Relaxed crystal structures

Hf8Ti8Pd48C (P3m1), no spin, relaxed in r2SCAN:
{"group": "P3m1", "cell": {"a": 11.152, "c": 9.198}, "sites": [["Hf", "1a", 0, 0, 0], ["Hf", "3d", 0.5042, 0.4958, -0.0027], ["Hf", "1a", 0, 0, 0.5034], ["Hf", "3d", 0.5014, 0.4986, 0.506], ["Ti", "1c", "2/3", "1/3", 0.2543], ["Ti", "3d", 0.1602, 0.8398, 0.255], ["Ti", "1b", "1/3", "2/3", 0.7363], ["Ti", "3d", 0.8341, 0.1659, 0.7521], ["Pd", "3d", 0.2478, 0.7522, 0.998], ["Pd", "3d", 0.7501, 0.2499, 0.0019], ["Pd", "6e", 0.2503, 0.0004, 0.0023], ["Pd", "3d", 0.2499, 0.7501, 0.4998], ["Pd", "3d", 0.7501, 0.2499, 0.5025], ["Pd", "6e", 0.2503, 0, 0.502], ["Pd", "3d", 0.4194, 0.5806, 0.25], ["Pd", "3d", 0.9154, 0.0846, 0.252], ["Pd", "6e", 0.416, 0.0848, 0.2522], ["Pd", "3d", 0.5849, 0.4151, 0.7516], ["Pd", "3d", 0.0844, 0.9156, 0.7523], ["Pd", "6e", 0.5847, 0.916, 0.7511], ["C", "1b", "1/3", "2/3", 0.1231]]}

Hf8Ti8Pd48O (P3m1), no spin, relaxed in r2SCAN:
{"group": "P3m1", "cell": {"a": 11.187, "c": 9.153}, "sites": [["Hf", "1a", 0, 0, 0], ["Hf", "3d", 0.5014, 0.4986, 0.0012], ["Hf", "1a", 0, 0, 0.5007], ["Hf", "3d", 0.5004, 0.4996, 0.5023], ["Ti", "1c", "2/3", "1/3", 0.2508], ["Ti", "3d", 0.1646, 0.8354, 0.2491], ["Ti", "1b", "1/3", "2/3", 0.7106], ["Ti", "3d", 0.8337, 0.1663, 0.7502], ["Pd", "3d", 0.2388, 0.7612, 1.0228], ["Pd", "3d", 0.7495, 0.2505, 0.0015], ["Pd", "6e", 0.2505, 0.0047, -0.0021], ["Pd", "3d", 0.2473, 0.7527, 0.4936], ["Pd", "3d", 0.7498, 0.2502, 0.5008], ["Pd", "6e", 0.2499, 0.0013, 0.5008], ["Pd", "3d", 0.4164, 0.5836, 0.253], ["Pd", "3d", 0.9157, 0.0843, 0.2506], ["Pd", "6e", 0.4157, 0.0849, 0.251], ["Pd", "3d", 0.5848, 0.4152, 0.7509], ["Pd", "3d", 0.0843, 0.9157, 0.7498], ["Pd", "6e", 0.5866, 0.9175, 0.7514], ["O", "1b", "1/3", "2/3", -0.103]]}

HfTiPd6 (P63/mmc), relaxed in MS2:
{"group": "P6_3/mmc", "cell": {"a": 5.534, "c": 9.069}, "sites": [["Hf", "2a", 0, 0, 0], ["Ti", "2c", "1/3", "2/3", 0.25], ["Pd", "6g", 0.5, 0, 0], ["Pd", "6h", 0.8308, 0.6616, 0.25]]}
